Relaxed crystal structures

V2ZnSi3 (P4/mmm), relaxed in r2SCAN:
{"group": "P4/mmm", "cell": {"a": 3.268, "c": 7.607}, "sites": [["V", "2g", 0, 0, 0.1959], ["Zn", "1c", 0.5, 0.5, 0], ["Si", "1b", 0, 0, 0.5], ["Si", "2h", 0.5, 0.5, 0.3326]]}

V2ZnSi3 (C2), relaxed in r2SCAN:
{"group": "C2", "cell": {"a": 4.665, "b": 7.981, "c": 4.817, "beta": 119.8}, "sites": [["V", "2a", 0, 0, 0], ["V", "2b", 0, 0.7516, 0.5], ["Si", "2a", 0, 0.329, 0], ["Zn", "2a", 0, 0.6645, 0], ["Si", "2b", 0, 0.086, 0.5], ["Si", "2b", 0, 0.4168, 0.5]]}

V2ZnSi3 (C2), relaxed in r2SCAN:
{"group": "C2", "cell": {"a": 4.558, "b": 7.903, "c": 51.171, "beta": 89.19}, "sites": [["V", "4c", 0.2467, 0.2643, 0.0206], ["Si", "4c", 0.2404, 0.5955, 0.0206], ["Si", "4c", 0.2531, 0.9331, 0.0206], ["V", "4c", -0.0099, 0.0143, 0.0617], ["Si", "4c", -0.0099, 0.3519, 0.0617], ["Si", "4c", -0.0099, 0.6767, 0.0617], ["V", "4c", 0.7336, 0.2643, 0.1028], ["Si", "4c", 0.74, 0.5955, 0.1028], ["Si", "4c", 0.7272, 0.9331, 0.1028], ["V", "4c", 0.227, 0.2643, 0.1439], ["Si", "4c", 0.2207, 0.5956, 0.1439], ["Si", "4c", 0.2333, 0.933, 0.1439], ["V", "4c", -0.0296, 0.0143, 0.185], ["Si", "4c", -0.0293, 0.3519, 0.185], ["Si", "4c", -0.0296, 0.6767, 0.185], ["V", "4c", 0.7138, 0.2645, 0.2261], ["Si", "4c", 0.7204, 0.5957, 0.2261], ["Si", "4c", 0.7072, 0.9331, 0.2261], ["V", "4c", 0.2068, 0.2644, 0.2673], ["Si", "4c", 0.2018, 0.5963, 0.2672], ["Si", "4c", 0.2128, 0.9329, 0.2672], ["V", "4c", -0.0497, 0.0163, 0.3086], ["Si", "4c", -0.0471, 0.3534, 0.3083], ["Si", "4c", -0.0514, 0.6774, 0.3083], ["V", "4c", 0.703, 0.2562, 0.3483], ["Si", "4c", 0.6895, 0.5884, 0.3505], ["Si", "4c", 0.707, 0.9245, 0.3505], ["V", "4c", 0.0214, -0.0841, 0.3924], ["V", "4c", 0.0176, 0.25, 0.3905], ["V", "4c", 0.0186, 0.5798, 0.3902], ["Zn", "4c", 0.6745, -0.0831, 0.4345], ["Zn", "4c", 0.6781, 0.248, 0.4347], ["Zn", "4c", 0.679, 0.585, 0.4345], ["Zn", "4c", 0.3368, -0.0831, 0.4783], ["Zn", "4c", 0.3369, 0.2501, 0.4782], ["Zn", "4c", 0.3367, 0.5837, 0.4783]]}

V2ZnSi3 (P4/mmm), relaxed in r2SCAN:
{"group": "P4/mmm", "cell": {"a": 3.128, "c": 102.884}, "sites": [["Si", "1a", 0, 0, 0], ["V", "2h", 0.5, 0.5, 0.0128], ["V", "2g", 0, 0, 0.0255], ["Si", "2h", 0.5, 0.5, 0.0384], ["V", "2g", 0, 0, 0.0512], ["V", "2h", 0.5, 0.5, 0.0638], ["Si", "2g", 0, 0, 0.0764], ["Si", "2h", 0.5, 0.5, 0.0894], ["V", "2g", 0, 0, 0.1016], ["Si", "2h", 0.5, 0.5, 0.114], ["Si", "2g", 0, 0, 0.1268], ["V", "2h", 0.5, 0.5, 0.1392], ["Si", "2g", 0, 0, 0.1516], ["Si", "2h", 0.5, 0.5, 0.1644], ["V", "2g", 0, 0, 0.1767], ["Si", "2h", 0.5, 0.5, 0.1891], ["Si", "2g", 0, 0, 0.202], ["V", "2h", 0.5, 0.5, 0.2143], ["Si", "2g", 0, 0, 0.2267], ["Si", "2h", 0.5, 0.5, 0.2395], ["V", "2g", 0, 0, 0.2519], ["Si", "2h", 0.5, 0.5, 0.2643], ["Si", "2g", 0, 0, 0.2771], ["V", "2h", 0.5, 0.5, 0.2895], ["Si", "2g", 0, 0, 0.3019], ["Si", "2h", 0.5, 0.5, 0.3147], ["V", "2g", 0, 0, 0.3271], ["Si", "2h", 0.5, 0.5, 0.3394], ["Si", "2g", 0, 0, 0.3521], ["V", "2h", 0.5, 0.5, 0.3646], ["Si", "2g", 0, 0, 0.3768], ["Si", "2h", 0.5, 0.5, 0.3895], ["V", "2g", 0, 0, 0.4021], ["Zn", "2h", 0.5, 0.5, 0.4172], ["Zn", "2g", 0, 0, 0.4309], ["Zn", "2h", 0.5, 0.5, 0.4452], ["Zn", "2g", 0, 0, 0.4591], ["Zn", "2h", 0.5, 0.5, 0.4727], ["Zn", "2g", 0, 0, 0.4863], ["Zn", "1d", 0.5, 0.5, 0.5]]}

V2ZnSi3 (C2), relaxed in r2SCAN:
{"group": "C2", "cell": {"a": 4.543, "b": 7.854, "c": 51.726, "beta": 90.01}, "sites": [["V", "4c", 0.2501, 0.2507, 0.0204], ["Si", "4c", 0.2439, 0.582, 0.0204], ["Si", "4c", 0.2562, 0.9194, 0.0204], ["V", "4c", 0.0002, 0.0007, 0.0611], ["Si", "4c", 0.0002, 0.338, 0.0611], ["Si", "4c", 0.0002, 0.6633, 0.0611], ["V", "4c", 0.7503, 0.2507, 0.1018], ["Si", "4c", 0.7564, 0.5819, 0.1019], ["Si", "4c", 0.7442, 0.9194, 0.1019], ["V", "4c", 0.2504, 0.2507, 0.1426], ["Si", "4c", 0.2442, 0.582, 0.1426], ["Si", "4c", 0.2566, 0.9193, 0.1426], ["V", "4c", 0.0004, 0.0006, 0.1833], ["Si", "4c", 0.0008, 0.3381, 0.1834], ["Si", "4c", 0.0002, 0.6631, 0.1833], ["V", "4c", 0.7508, 0.2506, 0.2239], ["Si", "4c", 0.7562, 0.5818, 0.2241], ["Si", "4c", 0.7451, 0.9194, 0.2241], ["V", "4c", 0.2522, 0.25, 0.265], ["Si", "4c", 0.2427, 0.582, 0.2649], ["Si", "4c", 0.259, 0.9186, 0.265], ["V", "4c", 0.0017, 0.001, 0.3051], ["Si", "4c", 0.0038, 0.3377, 0.3061], ["Si", "4c", 0.0004, 0.6663, 0.3065], ["V", "4c", 0.7493, 0.2562, 0.347], ["Si", "4c", 0.7432, 0.5894, 0.348], ["V", "4c", 0.7549, 0.9262, 0.3481], ["V", "4c", -0.0038, 0.0063, 0.3904], ["Si", "4c", -0.0027, 0.339, 0.3897], ["V", "4c", 0.0005, 0.6738, 0.3899], ["Zn", "4c", 0.6665, 0.0128, 0.4343], ["Zn", "4c", 0.6619, 0.3434, 0.4341], ["Zn", "4c", 0.6679, 0.6755, 0.4337], ["Zn", "4c", 0.3327, 0.0121, 0.4779], ["Zn", "4c", 0.3337, 0.3448, 0.4783], ["Zn", "4c", 0.3331, 0.6778, 0.4781]]}

V2Si (I4/mmm), relaxed in r2SCAN:
{"group": "I4/mmm", "cell": {"a": 3.12, "c": 7.93}, "sites": [["Si", "2a", 0, 0, 0], ["V", "4e", 0, 0, 0.331]]}

V2ZnSi3 (P1), relaxed in r2SCAN:
{"group": "P1", "cell": {"a": 4.539, "b": 4.543, "c": 56.217, "alpha": 90.19, "beta": 89.78, "gamma": 119.95}, "sites": [["V", "1a", 0.5, 0, 0], ["Zn", "1a", 0.8319, 0.6638, -0.0036], ["Si", "1a", 0.1627, 0.3327, 0.0006], ["V", "1a", 0.4952, 0.4889, 0.038], ["Si", "1a", 0.8318, 0.1638, 0.0372], ["Si", "1a", 0.1552, 0.8147, 0.037], ["V", "1a", 0.0041, 0.0003, 0.0749], ["Si", "1a", 0.327, 0.6646, 0.0747], ["Si", "1a", 0.6762, 0.335, 0.075], ["V", "1a", 0.4985, 0.0001, 0.1124], ["Si", "1a", 0.8358, 0.6624, 0.1124], ["Si", "1a", 0.1628, 0.3389, 0.1123], ["V", "1a", 0.4978, 0.5005, 0.1499], ["Si", "1a", 0.8354, 0.1757, 0.1499], ["Si", "1a", 0.16, 0.8256, 0.1499], ["V", "1a", -0.0038, 0.0014, 0.1874], ["Si", "1a", 0.3214, 0.6639, 0.1874], ["Si", "1a", 0.6712, 0.3388, 0.1874], ["V", "1a", 0.4949, 0.0022, 0.2248], ["Si", "1a", 0.8323, 0.6647, 0.2248], ["Si", "1a", 0.1576, 0.3396, 0.2248], ["V", "1a", 0.4935, 0.503, 0.2623], ["Si", "1a", 0.831, 0.178, 0.2623], ["Si", "1a", 0.1561, 0.828, 0.2623], ["V", "1a", -0.0079, 0.0038, 0.2998], ["Si", "1a", 0.3173, 0.6664, 0.2998], ["Si", "1a", 0.667, 0.3412, 0.2998], ["V", "1a", 0.4907, 0.0046, 0.3373], ["Si", "1a", 0.8282, 0.6673, 0.3373], ["Si", "1a", 0.1533, 0.342, 0.3373], ["V", "1a", 0.4893, 0.5054, 0.3747], ["Si", "1a", 0.8268, 0.1804, 0.3747], ["Si", "1a", 0.1519, 0.8305, 0.3747], ["V", "1a", -0.012, 0.0063, 0.4122], ["Si", "1a", 0.3131, 0.6688, 0.4122], ["Si", "1a", 0.6628, 0.3437, 0.4122], ["V", "1a", 0.4866, 0.0071, 0.4497], ["Si", "1a", 0.824, 0.6697, 0.4497], ["Si", "1a", 0.1491, 0.3445, 0.4497], ["V", "1a", 0.4852, 0.5079, 0.4872], ["Si", "1a", 0.8225, 0.1829, 0.4872], ["Si", "1a", 0.1479, 0.833, 0.4872], ["V", "1a", -0.0163, 0.0088, 0.5246], ["Si", "1a", 0.3085, 0.6708, 0.5246], ["Si", "1a", 0.6589, 0.3465, 0.5246], ["V", "1a", 0.483, 0.0095, 0.562], ["Si", "1a", 0.8203, 0.6728, 0.5621], ["Si", "1a", 0.145, 0.3463, 0.5622], ["V", "1a", 0.4823, 0.509, 0.5997], ["Si", "1a", 0.8184, 0.1871, 0.5997], ["Si", "1a", 0.1456, 0.8353, 0.5997], ["V", "1a", -0.0158, 0.0149, 0.6365], ["Si", "1a", 0.3089, 0.6739, 0.6373], ["Si", "1a", 0.6528, 0.3514, 0.6381], ["V", "1a", 0.4626, 0.0067, 0.6752], ["Si", "1a", 0.7952, 0.6848, 0.676], ["V", "1a", 0.1165, 0.3383, 0.6763], ["V", "1a", -0.0353, 0.5144, 0.7149], ["Si", "1a", 0.2924, 0.1756, 0.7149], ["V", "1a", 0.619, 0.84, 0.7152], ["V", "1a", 0.4515, 0.5121, 0.7544], ["Si", "1a", 0.7905, 0.1773, 0.7546], ["V", "1a", 0.1288, 0.8432, 0.7544], ["V", "1a", 0.4506, 0.0107, 0.7935], ["Si", "1a", 0.7883, 0.68, 0.7934], ["V", "1a", 0.1255, 0.3467, 0.7938], ["Zn", "1a", 0.7928, 0.0116, 0.8337], ["Zn", "1a", 0.1307, 0.6758, 0.8346], ["Zn", "1a", 0.4579, 0.3386, 0.8343], ["Zn", "1a", 0.1342, 0.0114, 0.8757], ["Zn", "1a", 0.4678, 0.6783, 0.8748], ["Zn", "1a", 0.7998, 0.3438, 0.8748], ["Zn", "1a", 0.8014, 0.0131, 0.9154], ["Zn", "1a", 0.1362, 0.6813, 0.9164], ["Zn", "1a", 0.4683, 0.3458, 0.916], ["Zn", "1a", 0.1474, 0.0188, 0.959], ["Zn", "1a", 0.4787, 0.6823, 0.9567], ["Zn", "1a", 0.812, 0.3437, 0.9564]]}

V2ZnSi3 (P-1), relaxed in r2SCAN:
{"group": "P-1", "cell": {"a": 4.551, "b": 4.734, "c": 29.615, "alpha": 91.89, "beta": 91.81, "gamma": 104.03}, "sites": [["V", "2i", 0.0326, 0.4184, 0.2446], ["V", "2i", 0.0696, 0.4063, 0.3946], ["V", "2i", 0.206, 0.3876, 0.8472], ["V", "2i", 0.2157, 0.5094, 0.1037], ["V", "2i", 0.2955, 0.2012, 0.4851], ["V", "2i", 0.3383, 0.1914, 0.6351], ["V", "2i", 0.4326, 0.0489, 0.1247], ["V", "2i", 0.4347, 0.0127, 0.2744], ["Zn", "2i", 0.0995, 0.0735, 0.9217], ["Zn", "2i", 0.1416, 0.2854, 0.0151], ["Zn", "2i", 0.327, 0.6118, 0.9407], ["Zn", "2i", 0.383, 0.8434, 0.0345], ["Si", "2i", 0.011, 0.8554, 0.6853], ["Si", "2i", 0.0321, 0.8401, 0.8389], ["Si", "2i", 0.1082, 0.6741, 0.3239], ["Si", "2i", 0.1178, 0.1159, 0.7685], ["Si", "2i", 0.1499, 0.6654, 0.4741], ["Si", "2i", 0.2163, 0.9424, 0.4054], ["Si", "2i", 0.2584, 0.9323, 0.5558], ["Si", "2i", 0.3386, 0.7297, 0.1896], ["Si", "2i", 0.3757, 0.4612, 0.5647], ["Si", "2i", 0.4157, 0.4487, 0.7156], ["Si", "2i", 0.4845, 0.7269, 0.6468], ["Si", "2i", 0.4822, 0.2722, 0.2041]]}
